Trigonal Ba3Hg2Cd2As4 from first principles

Ba3Hg2Cd2As4 was modelled from Ba3Au2Zn2As4 (P-3m1; itself a constructed crystal) by replacing Zn by Cd, then replacing Au by Hg.

Method
We optimised the atoms and lattice with plane-wave PBEsol in our DFT code, keeping the symmetry. For comparison we relaxed it with the hybrid HSE06 (our DFT code), the machine-learned potential MACE-MPA-0 and r2SCAN (our DFT code).

Computing times, on virtual CPUs of a shared AMD EPYC server
Method | k-points | One run
PBEsol (our DFT code) | 8×8×2 | 58 s on 1 CPU
r2SCAN (our DFT code) | 8×8×2 | 47 s on 1 CPU
MVS (VASP) | 8×8×2 | not given
HSE06 (our DFT code) | 8×8×2 | 54 s on 8 CPUs
MACE-MPA-0 | n/a | under 1 s on 1 CPU
One run is the wall time to compute the 11-atom cell from scratch, at fixed geometry with those k-points, plus any analysis of its bands, orbitals and charges, which differs between methods.

PBEsol: This metal's shear constants change too much with the k-mesh or smearing to give. HSE06 tends to make a metal's bands too wide and its moments too large, so a GGA is often nearer to measurement. The density of states is a broadened average over interpolated bands, and can be 20% or more from the value at the Fermi level itself.

Properties
Property | Method and value
Formation energy (eV/atom) | PBEsol gives −0.668, HSE06 gives −0.744, MACE-MPA-0 gives −0.640, r2SCAN gives −0.791
Volume per atom (Å³) | PBEsol gives 28.01, HSE06 gives 29.24, MACE-MPA-0 gives 30.14, r2SCAN gives 29.26
Bulk modulus (GPa) | PBEsol gives 46, HSE06 gives 42, MACE-MPA-0 gives 38, r2SCAN gives 44
Density of states within 0.4 eV of E_F (states/eV per atom) | PBEsol gives 0.38, HSE06 gives 0.31, r2SCAN gives 0.34
Highest phonon at Γ (cm⁻¹) | PBEsol gives 162, HSE06 gives 161, MACE-MPA-0 gives 150, r2SCAN gives 162

It has no band gap in PBEsol. It has none in HSE06 either.

Stability
At 0 K, PBEsol finds no imaginary vibration at the zone centre, though r2SCAN finds a vibration that is very soft or unstable.

Structure
Trigonal, P-3m1 (No. 164), with a = 4.597 Å, c = 16.839 Å
Cd 2d (2/3, 1/3, 0.4410)
As 2d (1/3, 2/3, 0.3938), 2d (2/3, 1/3, 0.1530)
Ba 1a (0, 0, 0), 2c (0, 0, 0.2799)
Hg 2d (1/3, 2/3, 0.1224)